Relaxed structures: Im-3m Na(100) on P63mc BeO(10-10)

2 cells of Na(100) on 3 of BeO(10-10), with [001] along [0001]; the film is strained by +4.4% and −3.6% in the plane and −0.3% along its normal. The learned potential PET-MAD placed the film on the substrate, for up to three pairs of terminations. DFT then relaxed up to 6 Å on each side of the interface, with the rest of the substrate held and the rest of the film rigid, and the same atoms of each slab alone.

The interface (Be42Na12O42), relaxed in r2SCAN+rVV10:
96
Lattice="0 4.3662 0 -8.0661 0 0 0 0 40.32" pbc="T T F"
O -5.379 2.743 6.572
O -2.69 2.743 6.572
O -0.001 2.743 6.572
Be -5.379 4.226 6.794
Be -2.69 4.226 6.794
Be -0.002 4.226 6.794
Be -6.723 2.197 7.206
Be -4.034 2.197 7.206
Be -1.345 2.197 7.206
O -6.724 0.538 7.271
O -4.035 0.538 7.271
O -1.346 0.538 7.271
O -6.723 2.722 8.864
O -4.034 2.722 8.864
O -1.345 2.722 8.864
Be -6.722 4.351 8.895
Be -4.033 4.351 8.895
Be -1.344 4.351 8.895
O -5.377 0.537 9.623
O -2.689 0.537 9.623
O 0 0.537 9.623
Be -5.378 2.193 9.616
Be -2.689 2.193 9.616
Be -0.001 2.193 9.616
Be -5.377 0 11.177
Be -2.689 0 11.177
Be 0 0 11.177
O -5.377 2.716 11.177
O -2.689 2.716 11.177
O 0 2.716 11.177
O -6.722 0.533 11.953
O -4.033 0.533 11.953
O -1.344 0.533 11.953
Be -6.722 2.183 11.953
Be -4.033 2.183 11.953
Be -1.344 2.183 11.953
Be -6.722 0 13.505
Be -4.033 0 13.505
Be -1.344 0 13.505
O -6.722 2.716 13.505
O -4.033 2.716 13.505
O -1.344 2.716 13.505
O -5.377 0.533 14.282
O -2.689 0.533 14.282
O 0 0.533 14.282
Be -5.377 2.183 14.282
Be -2.689 2.183 14.282
Be 0 2.183 14.282
Be -5.377 0 15.834
Be -2.689 0 15.834
Be 0 0 15.834
O -5.377 2.716 15.834
O -2.689 2.716 15.834
O 0 2.716 15.834
O -6.722 0.533 16.61
O -4.033 0.533 16.61
O -1.344 0.533 16.61
Be -6.722 2.183 16.61
Be -4.033 2.183 16.61
Be -1.344 2.183 16.61
Be -6.721 0.009 18.177
Be -4.038 0.008 18.17
Be -1.342 0.008 18.168
O -6.723 2.718 18.17
O -4.035 2.717 18.168
O -1.344 2.717 18.168
O -5.377 0.534 18.939
O -2.689 0.535 18.922
O -0.002 0.533 18.936
Be -5.378 2.17 18.915
Be -2.689 2.173 18.912
Be -0.001 2.17 18.915
Be -2.687 0.02 20.526
O -5.379 2.721 20.523
O -2.69 2.722 20.518
O -0.001 2.721 20.522
Be -5.37 0.016 20.582
Be -0.011 0.017 20.571
Be -6.722 2.078 21.081
Be -4.037 2.079 21.091
Be -1.343 2.08 21.097
O -6.725 0.562 21.236
O -4.016 0.563 21.227
O -1.36 0.562 21.229
Na -2.768 0.256 23.318
Na -6.921 0.231 23.54
Na -4.801 2.428 25.452
Na -0.867 2.428 25.545
Na -6.846 0.228 27.735
Na -2.849 0.228 27.768
Na -4.848 2.404 30.028
Na -0.814 2.404 30.028
Na -6.867 0.223 32.065
Na -2.834 0.223 32.065
Na -4.849 2.407 34.205
Na -0.816 2.407 34.205

The strained slab of Im-3m Na(100) alone (Na12), relaxed in r2SCAN+rVV10:
12
Lattice="0 4.3662 0 -8.0661 0 0 0 0 24" pbc="T T F"
Na -6.874 0.15 6.56
Na -2.841 0.15 6.56
Na -4.857 2.334 8.69
Na -0.824 2.334 8.69
Na -6.873 0.151 10.849
Na -2.84 0.151 10.849
Na -4.855 2.335 13.025
Na -0.822 2.335 13.025
Na -6.875 0.153 15.061
Na -2.842 0.153 15.061
Na -4.857 2.337 17.201
Na -0.824 2.337 17.201
